Tetragonal LaVGeN from first principles

LaVGeN was modelled from LaNiGeN (P4/nmm; itself a constructed crystal) by replacing Ni by V.

How was it computed?
VASP relaxed the cell in r2SCAN, with PBE PAW potentials (N, V_sv, Ge_d, La), a 520 eV cutoff, Gaussian smearing of 0.1 eV. A copy was also relaxed with PBEsol (Quantum ESPRESSO) and the machine-learned potential PET-OMat-S.

Computing times, on virtual CPUs of a shared Intel Xeon server
Method | k-points | One run
r2SCAN (VASP) | 10×10×5 | not given
PBEsol (Quantum ESPRESSO) | 10×10×5 | 1.9 min on 8 CPUs
PET-OMat-S | n/a | under 1 s on 1 CPU
PBEsol+DMFT (w2dynamics) | 10×10×4 | not given
One run is the wall time to compute the 8-atom cell from scratch, at fixed geometry with those k-points, plus any analysis of its bands, orbitals and charges, which differs between methods. DMFT's k-points and times are for primitive cells, which can have fewer atoms, and one run covers its bands and all the iterations of its loop.

The density of states is a broadened average over interpolated bands, and can be 20% or more from the value at the Fermi level itself.

Where are the atoms?
The crystal is tetragonal, P4/nmm (No. 129, origin choice 1), with a = 3.797 Å, c = 9.371 Å. Its sites are N 2c (0, 1/2, 0.383); V 2a (0, 0, 0); Ge 2c (0, 1/2, 0.177); La 2c (1/2, 0, 0.355).

What is known of its stability?
At 0 K, PET-OMat-S finds no imaginary vibration in a supercell of 32 atoms.

What does the calculation predict?
Method | Formation energy (eV/atom) | Volume per atom (Å³) | Bulk modulus (GPa) | Density of states at E_F (states/eV per atom)
r2SCAN | −0.895 | 16.89 | n/a | 0.43
PBEsol | −0.825 | 16.42 | n/a | 0.43
PET-OMat-S | −0.801 | 17.06 | 125 | n/a

It has no band gap in r2SCAN, and the states at the Fermi level are mainly V d. Dynamical mean-field theory (PBEsol+DMFT in w2dynamics; U = 5.8 eV and J = 0.64 eV on V d; a static U of 6 eV on N p; no 4f states) describes the paramagnet at 600 K. Such results depend on U and J, and some true Mott insulators stay metals. The paramagnet is a Fermi liquid. It has a mass enhancement of 1.3 and no large unscreened d moment.